Relaxed structures: P6422 TaSi2(10-10) on P42/nmc Nb4O5(100)

1 cell of TaSi2(10-10) on 1 of Nb4O5(100), with [1-210] along [001]; the film is strained by +1.4% and +0.7% in the plane and −0.2% along its normal. The learned potential PET-MAD placed the film on the substrate, for up to three pairs of terminations. DFT then relaxed up to 6 Å on each side of the interface, with the rest of the substrate held and the rest of the film rigid, and the same atoms of each slab alone.

The interface (16 Nb, 20 O, 18 Si and 9 Ta atoms), relaxed in r2SCAN+rVV10:
63
Lattice="4.8001 0 0 0 6.6448 0 0 0 38.4" pbc="T T F"
O 4.723 1.556 7.064
O 4.726 5.09 7.059
Nb 3.835 3.324 7.389
O 2.402 1.931 7.532
O 2.403 4.71 7.537
Nb 3.421 0 7.662
Nb 1.032 1.339 8.881
Nb 1.031 5.304 8.88
O 0.034 3.32 9.007
Nb 3.414 0.003 10.275
O 2.407 1.884 10.357
O 2.407 4.763 10.359
O 0.012 1.435 10.818
O 0.011 5.211 10.816
Nb 3.792 3.323 10.954
O 2.4 0 12.252
Nb 1.415 1.964 12.252
Nb 1.415 4.681 12.252
Nb 3.816 3.322 13.61
O 0 1.418 13.67
O 0 5.227 13.67
O 2.397 1.904 14.148
O 2.393 4.74 14.153
Nb 3.382 6.642 14.186
Nb 0.998 1.355 15.581
Nb 0.999 5.292 15.591
O 4.734 3.327 15.666
Nb 3.423 0.006 16.882
O 2.445 1.892 16.965
O 2.423 4.731 16.979
O 0.026 1.418 17.492
O 0.014 5.248 17.544
Nb 3.851 3.333 17.577
O 2.612 6.555 18.84
Nb 1.513 1.954 18.92
Nb 1.458 4.626 18.966
Si 3.497 3.104 20.178
Ta 3.835 5.735 20.182
Si 0.28 1.131 20.957
Si 1.486 5.681 21.44
Ta 2.705 1.23 22.135
Ta 0.329 3.458 22.15
Si 3.901 5.663 22.92
Si 2.78 3.468 23.462
Si 0.227 1.23 23.566
Ta 1.505 5.657 24.206
Si 2.757 1.249 24.824
Si 0.247 3.443 24.834
Si 3.9 5.668 25.514
Ta 0.307 1.228 26.258
Ta 2.708 3.454 26.256
Si 1.507 5.663 27.017
Si 2.656 1.212 27.626
Si 0.36 3.47 27.624
Ta 3.905 5.662 28.277
Si 0.377 1.262 28.886
Si 2.635 3.42 28.89
Si 1.508 5.662 29.689
Ta 2.766 1.224 30.322
Ta 0.251 3.452 30.321
Si 3.907 5.658 31.038
Si 0.474 1.019 31.429
Si 2.541 3.651 31.435

The strained slab of P6422 TaSi2(10-10) alone (18 Si and 9 Ta atoms), relaxed in r2SCAN+rVV10:
27
Lattice="4.8001 0 0 0 6.6448 0 0 0 25.6" pbc="T T F"
Ta 3.872 5.674 7.248
Si 0.138 1.252 7.58
Si 2.804 3.45 7.581
Si 1.472 5.669 8.247
Ta 2.655 1.23 8.999
Ta 0.289 3.466 8.999
Si 3.872 5.671 9.837
Si 0.205 1.225 10.37
Si 2.739 3.471 10.37
Ta 1.472 5.671 11.082
Si 2.727 1.256 11.695
Si 0.216 3.44 11.694
Si 3.872 5.671 12.398
Ta 0.271 1.236 13.125
Ta 2.672 3.461 13.123
Si 1.471 5.671 13.885
Si 2.62 1.219 14.494
Si 0.324 3.477 14.492
Ta 3.869 5.669 15.145
Si 0.341 1.27 15.754
Si 2.599 3.427 15.758
Si 1.472 5.67 16.556
Ta 2.731 1.231 17.19
Ta 0.215 3.459 17.188
Si 3.871 5.666 17.905
Si 0.438 1.027 18.296
Si 2.505 3.658 18.302

The interface (16 Nb, 20 O, 18 Si and 9 Ta atoms), relaxed in r2SCAN+rVV10:
63
Lattice="4.8001 0 0 0 6.6448 0 0 0 38.4" pbc="T T F"
O 4.723 1.556 7.003
O 4.726 5.09 6.998
Nb 3.835 3.324 7.329
O 2.402 1.931 7.472
O 2.403 4.71 7.476
Nb 3.421 0 7.601
Nb 1.032 1.339 8.82
Nb 1.031 5.304 8.82
O 0.034 3.32 8.946
Nb 3.414 0.003 10.214
O 2.407 1.884 10.297
O 2.407 4.763 10.299
O 0.012 1.435 10.757
O 0.011 5.211 10.756
Nb 3.792 3.323 10.893
O 2.4 0 12.192
Nb 1.415 1.964 12.192
Nb 1.415 4.681 12.192
Nb 3.816 3.322 13.55
O 0 1.418 13.609
O 0 5.227 13.609
O 2.404 1.899 14.083
O 2.396 4.74 14.095
Nb 3.386 6.636 14.145
Nb 0.986 1.364 15.492
O 4.722 3.344 15.595
Nb 1.019 5.295 15.55
O 2.428 1.982 16.843
Nb 3.403 0.022 16.862
O 2.466 4.78 16.871
O 0.018 1.461 17.363
Nb 3.81 3.42 17.469
O 0.03 5.259 17.486
Nb 1.487 2.046 18.742
O 2.191 6.631 18.706
Nb 1.007 4.734 19.31
Si 4.105 2.513 19.968
Si 2.279 0.186 20.412
Si 3.448 4.707 20.706
Ta 4.647 0.347 21.515
Ta 2.175 2.558 21.585
Si 0.97 4.75 22.23
Si 4.633 2.554 22.909
Si 2.143 0.325 22.984
Ta 3.378 4.743 23.587
Si 4.633 0.33 24.213
Si 2.119 2.545 24.262
Si 0.971 4.756 24.887
Ta 4.575 2.541 25.65
Ta 2.174 0.316 25.652
Si 3.375 4.751 26.406
Si 4.512 0.325 27.044
Si 2.239 2.533 27.041
Ta 0.973 4.748 27.668
Si 2.212 0.32 28.371
Si 4.535 2.535 28.369
Si 3.378 4.752 28.91
Ta 4.571 0.304 29.741
Ta 2.179 2.555 29.739
Si 0.972 4.75 30.554
Si 2.283 0.362 31.153
Si 4.464 2.49 31.157
Ta 3.368 4.746 31.483

The strained slab of P6422 TaSi2(10-10) alone (18 Si and 9 Ta atoms), relaxed in r2SCAN+rVV10:
27
Lattice="4.8001 0 0 0 6.6448 0 0 0 25.6" pbc="T T F"
Si 2.016 0.163 7.219
Si 4.689 2.851 7.218
Si 3.352 4.828 7.718
Ta 4.504 0.412 8.367
Ta 2.201 2.6 8.367
Si 0.953 4.829 9.065
Si 2.088 0.386 9.764
Si 4.616 2.626 9.763
Ta 3.352 4.828 10.461
Si 4.606 0.391 11.056
Si 2.098 2.62 11.055
Si 0.952 4.828 11.719
Ta 2.151 0.393 12.476
Ta 4.553 2.619 12.474
Si 3.352 4.828 13.229
Si 4.49 0.402 13.868
Si 2.216 2.61 13.864
Ta 0.95 4.825 14.492
Si 2.189 0.397 15.195
Si 4.512 2.612 15.193
Si 3.355 4.829 15.733
Ta 4.548 0.381 16.565
Ta 2.156 2.632 16.562
Si 0.949 4.827 17.378
Si 2.26 0.439 17.977
Si 4.441 2.567 17.981
Ta 3.346 4.823 18.306

The interface (16 Nb, 20 O, 18 Si and 9 Ta atoms), relaxed in r2SCAN+rVV10:
63
Lattice="4.8001 0 0 0 6.6448 0 0 0 38.4" pbc="T T F"
O 2.177 1.612 6.707
O 2.191 5.024 6.721
Nb 3.131 0.002 7.002
Nb 1.038 1.439 8.301
O 0.215 3.322 8.301
Nb 1.039 5.188 8.303
Nb 3.4 0.005 9.661
O 2.393 1.901 9.72
O 2.397 4.748 9.72
O 4.785 1.419 10.246
O 4.784 5.228 10.246
Nb 3.862 3.323 10.26
Nb 1.419 1.958 11.632
Nb 1.419 4.686 11.632
O 2.395 6.644 11.629
O 0 1.418 13.041
Nb 3.816 3.322 12.982
O 0 5.227 13.041
O 2.4 1.905 13.529
O 2.4 4.74 13.529
Nb 3.385 0 13.588
Nb 0.976 5.297 14.923
Nb 0.986 1.344 14.955
O 4.778 3.305 14.958
Nb 3.374 6.64 16.285
O 2.373 1.869 16.439
O 2.387 4.743 16.365
O 4.781 5.202 16.756
O 0.008 1.401 16.858
Nb 3.792 3.293 16.869
Nb 1.363 4.729 18.226
Nb 1.346 1.998 18.349
O 2.345 0.019 18.517
O 4.625 5.321 19.317
Nb 3.868 3.421 19.539
O 4.6 1.407 19.633
Ta 3.195 6.224 20.306
Si 1.743 3.901 20.851
Si 4.609 1.528 21.351
Si 0.937 6.076 21.792
Ta 2.181 1.706 22.398
Ta 4.444 3.89 22.457
Si 3.269 6.097 23.224
Si 2.109 3.909 23.81
Si 4.432 1.699 23.92
Ta 0.882 6.117 24.508
Si 2.138 1.691 25.135
Si 4.428 3.913 25.158
Si 3.268 6.125 25.814
Ta 4.475 1.685 26.562
Ta 2.077 3.91 26.56
Si 0.876 6.12 27.322
Si 2.024 1.668 27.931
Si 4.529 3.926 27.929
Ta 3.274 6.118 28.582
Si 4.546 1.719 29.191
Si 2.004 3.876 29.195
Si 0.877 6.118 29.993
Ta 2.135 1.68 30.627
Ta 4.42 3.908 30.625
Si 3.276 6.115 31.342
Si 4.643 1.476 31.733
Si 1.91 4.107 31.74
